Relaxed point defects in PdSi (Pnma)

Each is one defect in a periodic cell, named by the atoms that it adds and removes. Nearby atoms may have rearranged, and its site needn't be the most stable one. Unless it was free, the lattice is the bulk crystal's, which may come from another functional.

Li in place of one Pd atom (LiPd31Si32), relaxed in r2SCAN:
64
Lattice="-5.582 6.9017 -6.1317 5.582 6.9017 -6.1317 0 13.8034 -24.5268" pbc="T T T"
Si 0.964 25.02 -33.263
Pd -2.808 23.302 -32.571
Pd 2.767 23.303 -32.564
Pd -0.022 23.266 -31.824
Si -1.821 21.568 -31.109
Si 3.744 21.568 -31.14
Pd 0.003 21.568 -29.461
Si -1.006 19.85 -28.024
Si 0.974 18.131 -27.147
Pd -2.836 19.842 -26.421
Pd 2.783 19.858 -26.412
Pd -0.015 16.363 -25.699
Pd -0.022 19.846 -25.689
Si -1.808 18.109 -24.967
Si 3.784 18.12 -24.97
Si -3.767 16.384 -24.089
Si 1.866 16.468 -24.112
Li 0.105 14.666 -23.51
Pd 0.014 18.05 -23.352
Pd -2.729 14.666 -22.668
Pd 2.743 14.666 -22.686
Si -0.94 13.008 -21.861
Si -0.94 16.325 -21.861
Si 4.576 16.384 -21.893
Si 0.866 14.666 -21.128
Si -4.592 14.666 -21.017
Si 0.964 18.116 -20.999
Pd -2.799 16.376 -20.28
Pd 2.746 16.392 -20.289
Pd -0.03 12.939 -19.504
Pd -0.03 16.394 -19.504
Si -1.805 14.666 -18.81
Si 3.756 14.666 -18.842
Si -3.792 12.943 -17.941
Si 1.819 12.941 -17.94
Pd 0.024 11.181 -17.215
Pd 0.025 14.666 -17.19
Pd -2.771 11.247 -16.485
Pd 2.808 11.208 -16.499
Si -0.965 12.927 -15.768
Si 4.61 12.908 -15.783
Si 0.974 11.201 -14.884
Pd -2.815 12.931 -14.169
Pd 2.774 12.932 -14.176
Pd -0.022 9.486 -13.425
Pd -0.015 12.969 -13.436
Si -1.808 11.224 -12.704
Si 3.784 11.213 -12.707
Si -3.763 9.49 -11.808
Si 1.79 9.487 -11.809
Pd 0.01 7.764 -11.09
Pd 0.014 11.282 -11.089
Pd -2.758 7.764 -10.361
Pd 2.803 7.764 -10.361
Si -0.972 9.523 -9.651
Si 0.973 7.764 -8.763
Si -4.585 7.764 -8.744
Pd -0.022 6.067 -7.297
Si -3.716 5.962 -5.717
Si 1.815 6.046 -5.693
Pd 0.024 4.348 -4.951
Pd -2.771 4.282 -4.221
Pd 2.808 4.321 -4.235
Si -0.965 2.602 -3.505

Li in place of one Si atom (LiPd32Si31), relaxed in r2SCAN:
64
Lattice="-5.582 6.9017 -6.1317 5.582 6.9017 -6.1317 0 13.8034 -24.5268" pbc="T T T"
Pd 2.779 23.303 -32.565
Pd -2.808 23.272 -32.549
Pd -0.007 23.323 -31.849
Si -1.783 21.57 -31.103
Si 3.782 21.57 -31.118
Pd 0.057 21.57 -29.512
Si -0.989 19.891 -28.021
Si -4.595 18.184 -27.161
Si 0.994 18.131 -27.143
Pd -2.771 19.766 -26.403
Pd 2.775 19.839 -26.422
Pd -0.012 16.404 -25.707
Pd 0.005 19.859 -25.697
Si -1.791 18.099 -24.959
Si 3.748 18.081 -24.954
Si -3.756 16.394 -24.091
Si 1.775 16.354 -24.041
Pd -0.011 14.668 -23.369
Pd 0.015 18.149 -23.363
Pd 2.854 14.668 -22.658
Pd -2.761 14.668 -22.639
Si -0.935 12.952 -21.88
Si 4.593 16.347 -21.889
Si -0.934 16.385 -21.879
Si -4.572 14.668 -21.018
Si 0.987 18.054 -21.029
Li 0.976 14.668 -20.888
Pd -2.807 16.399 -20.29
Pd 2.811 16.472 -20.272
Pd -0.084 12.805 -19.501
Pd -0.084 16.531 -19.501
Si -1.747 14.668 -18.877
Si 3.73 14.668 -18.899
Si 1.791 12.94 -17.987
Si -3.761 12.952 -17.95
Pd 0.02 11.156 -17.183
Pd 0.03 14.668 -17.244
Pd -2.777 11.205 -16.513
Pd 2.818 11.218 -16.503
Si -0.97 12.933 -15.786
Si 0.994 11.206 -14.879
Si 0.976 14.668 -14.897
Pd -2.803 12.934 -14.17
Pd 2.775 12.967 -14.155
Pd 0.005 9.479 -13.434
Pd -0.012 12.934 -13.444
Si -1.791 11.237 -12.696
Si 3.748 11.256 -12.691
Si -3.791 9.494 -11.856
Si 1.821 9.482 -11.818
Pd -0.006 7.767 -11.098
Pd 0.015 11.189 -11.099
Pd -2.784 7.766 -10.386
Pd 2.82 7.766 -10.379
Si -0.988 6.051 -9.646
Si -0.987 9.483 -9.646
Si 0.986 7.767 -8.762
Pd -0.007 6.015 -7.322
Si 1.826 6.04 -5.696
Si -3.806 6.08 -5.647
Pd 0.019 4.376 -4.92
Pd -2.777 4.328 -4.25
Pd 2.818 4.314 -4.24
Si -0.97 2.6 -3.523
